Relaxed structures from a DFT study of Hacac adsorbed on Ru(0001)

They can include metastable forms and reference structures, such as a clean host or a free molecule. Learned potentials proposed many of the starting structures, and made any amorphous part.

A slab (C5H8O2Ru64), relaxed in rev-vdW-DF2 with the first 32 atoms held:
79
Lattice="10.8425 0 0 -5.4212 9.3898 0 0 0 25" pbc="T T F"
Ru 0 1.565 6
Ru 2.711 1.565 6
Ru 5.421 1.565 6
Ru 8.132 1.565 6
Ru -1.355 3.912 6
Ru 1.355 3.912 6
Ru 4.066 3.912 6
Ru 6.777 3.912 6
Ru -2.711 6.26 6
Ru 0 6.26 6
Ru 2.711 6.26 6
Ru 5.421 6.26 6
Ru -4.066 8.607 6
Ru -1.355 8.607 6
Ru 1.355 8.607 6
Ru 4.066 8.607 6
Ru 1.355 0.783 8.138
Ru 4.066 0.783 8.138
Ru 6.777 0.783 8.138
Ru 9.487 0.783 8.138
Ru 0 3.13 8.138
Ru 2.711 3.13 8.138
Ru 5.421 3.13 8.138
Ru 8.132 3.13 8.138
Ru -1.355 5.477 8.138
Ru 1.355 5.477 8.138
Ru 4.066 5.477 8.138
Ru 6.777 5.477 8.138
Ru -2.711 7.825 8.138
Ru 0 7.825 8.138
Ru 2.711 7.825 8.138
Ru 5.421 7.825 8.138
Ru 0.005 1.568 10.275
Ru 2.716 1.562 10.272
Ru 5.423 1.569 10.274
Ru 8.14 1.566 10.268
Ru -1.347 3.909 10.262
Ru 1.359 3.915 10.274
Ru 4.075 3.917 10.271
Ru 6.79 3.911 10.267
Ru -2.703 6.26 10.258
Ru 0.014 6.265 10.259
Ru 2.721 6.26 10.255
Ru 5.421 6.256 10.265
Ru -4.06 8.605 10.275
Ru -1.35 8.602 10.273
Ru 1.371 8.604 10.27
Ru 4.067 8.601 10.284
Ru 1.392 0.811 12.32
Ru 4.051 0.785 12.324
Ru 6.744 0.802 12.321
Ru 2.713 3.13 12.33
Ru 5.425 3.144 12.318
Ru 0.013 3.155 12.328
Ru 8.133 3.16 12.323
Ru -1.355 5.48 12.33
Ru 1.341 5.466 12.325
Ru 4.052 5.452 12.34
Ru 6.811 5.451 12.313
Ru -2.674 7.827 12.323
Ru -0.024 7.797 12.32
Ru 9.495 0.811 12.351
Ru 5.47 7.804 12.357
Ru 2.687 7.864 12.49
O 9.288 0.382 14.514
O 5.429 7.789 14.492
C 2.774 8.851 14.456
H 6.638 0.996 14.602
C 3.072 7.452 14.646
H 4.693 9.176 14.619
C 4.42 6.95 14.676
C 6.987 0.069 15.116
H 5.698 5.255 15.083
H 2.295 6.813 15.071
H 0.728 8.75 15.147
H 3.946 4.907 15.265
C 4.729 5.666 15.398
H 7.253 0.384 16.141
H 4.796 5.912 16.476

A slab (C5H8O2Ru64), relaxed in rev-vdW-DF2 with the first 32 atoms held:
79
Lattice="10.8425 0 0 -5.4212 9.3898 0 0 0 25" pbc="T T F"
Ru 0 1.565 6
Ru 2.711 1.565 6
Ru 5.421 1.565 6
Ru 8.132 1.565 6
Ru -1.355 3.912 6
Ru 1.355 3.912 6
Ru 4.066 3.912 6
Ru 6.777 3.912 6
Ru -2.711 6.26 6
Ru 0 6.26 6
Ru 2.711 6.26 6
Ru 5.421 6.26 6
Ru -4.066 8.607 6
Ru -1.355 8.607 6
Ru 1.355 8.607 6
Ru 4.066 8.607 6
Ru 1.355 0.783 8.138
Ru 4.066 0.783 8.138
Ru 6.777 0.783 8.138
Ru 9.487 0.783 8.138
Ru 0 3.13 8.138
Ru 2.711 3.13 8.138
Ru 5.421 3.13 8.138
Ru 8.132 3.13 8.138
Ru -1.355 5.477 8.138
Ru 1.355 5.477 8.138
Ru 4.066 5.477 8.138
Ru 6.777 5.477 8.138
Ru -2.711 7.825 8.138
Ru 0 7.825 8.138
Ru 2.711 7.825 8.138
Ru 5.421 7.825 8.138
Ru 0.014 1.554 10.275
Ru 2.726 1.562 10.262
Ru 5.43 1.56 10.261
Ru 8.135 1.562 10.269
Ru -1.348 3.909 10.267
Ru 1.368 3.911 10.265
Ru 4.072 3.911 10.26
Ru 6.795 3.915 10.264
Ru -2.696 6.26 10.277
Ru 0.003 6.255 10.276
Ru 2.72 6.252 10.273
Ru 5.436 6.252 10.272
Ru -4.054 8.602 10.267
Ru -1.35 8.6 10.271
Ru 1.366 8.606 10.266
Ru 4.074 8.6 10.276
Ru 1.351 0.8 12.311
Ru 4.077 0.841 12.312
Ru 6.793 0.804 12.321
Ru 9.483 0.764 12.322
Ru 0.01 3.085 12.316
Ru 2.735 3.112 12.319
Ru 5.424 3.137 12.325
Ru 8.101 3.104 12.321
Ru 6.743 5.448 12.327
Ru 4.092 5.474 12.326
Ru 2.746 7.839 12.315
Ru 5.394 7.819 12.325
Ru 0.014 7.871 12.338
Ru 1.383 5.474 12.351
Ru -2.727 7.842 12.438
Ru -1.346 5.4 12.454
H -3.352 8.518 14.041
O -0.227 7.805 14.433
C -0.391 4.954 14.469
O 0.898 5.546 14.52
C -1.448 7.241 14.469
H 0.279 2.866 14.582
C -1.537 5.801 14.592
H 0.704 6.551 14.611
C -2.602 8.081 14.877
H -2.45 5.379 15.02
C -0.378 3.595 15.111
H -1.389 3.171 15.167
H -2.253 9.012 15.342
H -3.309 7.537 15.517
H 0.049 3.688 16.127

A slab (C5H8O2Ru64), relaxed in rev-vdW-DF2 with the first 32 atoms held:
79
Lattice="10.8425 0 0 -5.4212 9.3898 0 0 0 25" pbc="T T F"
Ru 0 1.565 6
Ru 2.711 1.565 6
Ru 5.421 1.565 6
Ru 8.132 1.565 6
Ru -1.355 3.912 6
Ru 1.355 3.912 6
Ru 4.066 3.912 6
Ru 6.777 3.912 6
Ru -2.711 6.26 6
Ru 0 6.26 6
Ru 2.711 6.26 6
Ru 5.421 6.26 6
Ru -4.066 8.607 6
Ru -1.355 8.607 6
Ru 1.355 8.607 6
Ru 4.066 8.607 6
Ru 1.355 0.783 8.138
Ru 4.066 0.783 8.138
Ru 6.777 0.783 8.138
Ru 9.487 0.783 8.138
Ru 0 3.13 8.138
Ru 2.711 3.13 8.138
Ru 5.421 3.13 8.138
Ru 8.132 3.13 8.138
Ru -1.355 5.477 8.138
Ru 1.355 5.477 8.138
Ru 4.066 5.477 8.138
Ru 6.777 5.477 8.138
Ru -2.711 7.825 8.138
Ru 0 7.825 8.138
Ru 2.711 7.825 8.138
Ru 5.421 7.825 8.138
Ru 4.064 8.601 10.248
Ru 0.009 1.562 10.271
Ru 2.715 1.568 10.283
Ru 5.427 1.561 10.28
Ru 8.14 1.556 10.265
Ru -1.344 3.904 10.264
Ru 1.36 3.903 10.279
Ru 4.077 3.907 10.261
Ru 6.779 3.908 10.264
Ru -2.702 6.251 10.271
Ru -0.009 6.265 10.251
Ru 2.724 6.266 10.255
Ru 5.428 6.265 10.257
Ru -4.053 8.61 10.279
Ru -1.356 8.616 10.282
Ru 1.38 8.595 10.275
Ru 1.352 0.778 12.334
Ru 4.067 0.782 12.332
Ru 6.794 0.781 12.328
Ru 9.482 0.774 12.333
Ru -0.034 3.093 12.327
Ru 5.46 3.094 12.327
Ru 8.141 3.122 12.328
Ru -1.38 5.47 12.318
Ru 1.296 5.512 12.307
Ru 6.809 5.483 12.315
Ru -2.717 7.818 12.332
Ru -0.037 7.845 12.32
Ru 5.453 7.844 12.318
Ru 2.72 3.135 12.379
Ru 4.136 5.473 12.408
Ru 2.679 7.788 12.429
O 1.366 5.875 14.324
C 2.384 6.823 14.435
O 2.891 3.871 14.537
C 3.979 4.79 14.48
C 3.719 6.203 14.498
H 2.071 4.486 14.588
H 5.472 3.232 14.747
H 4.522 6.827 14.904
H 6.044 4.888 15.117
C 5.178 4.214 15.179
H 1.12 8.386 15.231
C 2.076 7.894 15.462
H 2.865 8.658 15.493
H 4.933 4.026 16.24
H 1.992 7.425 16.461

A slab (C5H8O2Ru64), relaxed in rev-vdW-DF2 with the first 32 atoms held:
79
Lattice="10.8425 0 0 -5.4212 9.3898 0 0 0 25" pbc="T T F"
Ru 0 1.565 6
Ru 2.711 1.565 6
Ru 5.421 1.565 6
Ru 8.132 1.565 6
Ru -1.355 3.912 6
Ru 1.355 3.912 6
Ru 4.066 3.912 6
Ru 6.777 3.912 6
Ru -2.711 6.26 6
Ru 0 6.26 6
Ru 2.711 6.26 6
Ru 5.421 6.26 6
Ru -4.066 8.607 6
Ru -1.355 8.607 6
Ru 1.355 8.607 6
Ru 4.066 8.607 6
Ru 1.355 0.783 8.138
Ru 4.066 0.783 8.138
Ru 6.777 0.783 8.138
Ru 9.487 0.783 8.138
Ru 0 3.13 8.138
Ru 2.711 3.13 8.138
Ru 5.421 3.13 8.138
Ru 8.132 3.13 8.138
Ru -1.355 5.477 8.138
Ru 1.355 5.477 8.138
Ru 4.066 5.477 8.138
Ru 6.777 5.477 8.138
Ru -2.711 7.825 8.138
Ru 0 7.825 8.138
Ru 2.711 7.825 8.138
Ru 5.421 7.825 8.138
Ru 2.707 6.256 10.238
Ru 5.428 6.265 10.25
Ru 0.009 1.567 10.271
Ru 2.717 1.562 10.27
Ru 5.433 1.556 10.276
Ru 8.138 1.565 10.266
Ru -1.346 3.91 10.268
Ru 1.358 3.917 10.273
Ru 4.071 3.908 10.257
Ru 6.784 3.914 10.272
Ru -2.701 6.249 10.29
Ru 0.011 6.244 10.281
Ru -4.05 8.604 10.273
Ru -1.355 8.605 10.285
Ru 1.368 8.602 10.263
Ru 4.074 8.609 10.255
Ru 1.36 0.781 12.33
Ru 4.065 0.794 12.334
Ru 6.787 0.788 12.327
Ru 9.49 0.822 12.327
Ru -0.004 3.121 12.338
Ru 2.714 3.101 12.319
Ru 5.427 3.08 12.315
Ru 8.137 3.121 12.336
Ru 4.119 5.426 12.349
Ru -1.352 5.464 12.337
Ru -2.698 7.833 12.334
Ru -0.03 7.832 12.324
Ru 5.442 7.878 12.331
Ru 1.355 5.501 12.411
Ru 6.777 5.478 12.37
Ru 2.713 7.829 12.352
C 4.002 6.791 14.242
O 1.654 6.16 14.339
C 4.568 5.452 14.406
C 2.582 7.143 14.439
O 6.026 5.552 14.544
H 4.714 7.612 14.494
H 6.353 4.697 14.895
H 4.412 3.465 15.243
H 2.905 4.415 15.284
H 1.245 8.619 15.266
C 3.995 4.474 15.399
H 2.978 9.037 15.421
C 2.251 8.213 15.453
H 4.221 4.801 16.431
H 2.261 7.77 16.465

A slab (C5H8O2Ru64), relaxed in rev-vdW-DF2 with the first 32 atoms held:
79
Lattice="10.8425 0 0 -5.4212 9.3898 0 0 0 25" pbc="T T F"
Ru 0 1.565 6
Ru 2.711 1.565 6
Ru 5.421 1.565 6
Ru 8.132 1.565 6
Ru -1.355 3.912 6
Ru 1.355 3.912 6
Ru 4.066 3.912 6
Ru 6.777 3.912 6
Ru -2.711 6.26 6
Ru 0 6.26 6
Ru 2.711 6.26 6
Ru 5.421 6.26 6
Ru -4.066 8.607 6
Ru -1.355 8.607 6
Ru 1.355 8.607 6
Ru 4.066 8.607 6
Ru 1.355 0.783 8.138
Ru 4.066 0.783 8.138
Ru 6.777 0.783 8.138
Ru 9.487 0.783 8.138
Ru 0 3.13 8.138
Ru 2.711 3.13 8.138
Ru 5.421 3.13 8.138
Ru 8.132 3.13 8.138
Ru -1.355 5.477 8.138
Ru 1.355 5.477 8.138
Ru 4.066 5.477 8.138
Ru 6.777 5.477 8.138
Ru -2.711 7.825 8.138
Ru 0 7.825 8.138
Ru 2.711 7.825 8.138
Ru 5.421 7.825 8.138
Ru 5.423 1.547 10.242
Ru 0.009 1.568 10.261
Ru 2.715 1.571 10.262
Ru 8.13 1.56 10.265
Ru -1.347 3.905 10.275
Ru 1.373 3.9 10.28
Ru 4.064 3.912 10.251
Ru 6.795 3.909 10.255
Ru -2.709 6.258 10.278
Ru 0.006 6.254 10.279
Ru 2.704 6.257 10.266
Ru 5.43 6.257 10.263
Ru -4.053 8.602 10.273
Ru -1.35 8.586 10.277
Ru 1.368 8.601 10.268
Ru 4.07 8.599 10.266
Ru 1.329 0.762 12.315
Ru 4.069 0.766 12.338
Ru 6.801 0.771 12.322
Ru 9.481 0.785 12.328
Ru -0.018 3.132 12.333
Ru 5.443 3.119 12.31
Ru 8.162 3.11 12.327
Ru -1.347 5.476 12.33
Ru 1.332 5.486 12.328
Ru 4.118 5.525 12.339
Ru -2.715 7.814 12.335
Ru 0.017 7.806 12.331
Ru 2.703 7.834 12.331
Ru 5.434 7.875 12.323
Ru 6.733 5.477 12.39
Ru 2.704 3.109 12.501
O 5.329 5.141 14.062
C 5.101 3.764 14.321
O 3.785 1.143 14.546
C 3.633 3.555 14.475
C 2.947 2.315 14.562
H 3.217 0.36 14.725
H 3.095 4.41 14.907
H 1.12 1.29 15.127
H 7.065 3.453 15.157
C 1.742 2.143 15.448
H 1.112 3.041 15.414
C 6.015 3.228 15.402
H 5.904 2.141 15.505
H 5.773 3.707 16.369
H 2.065 1.971 16.492
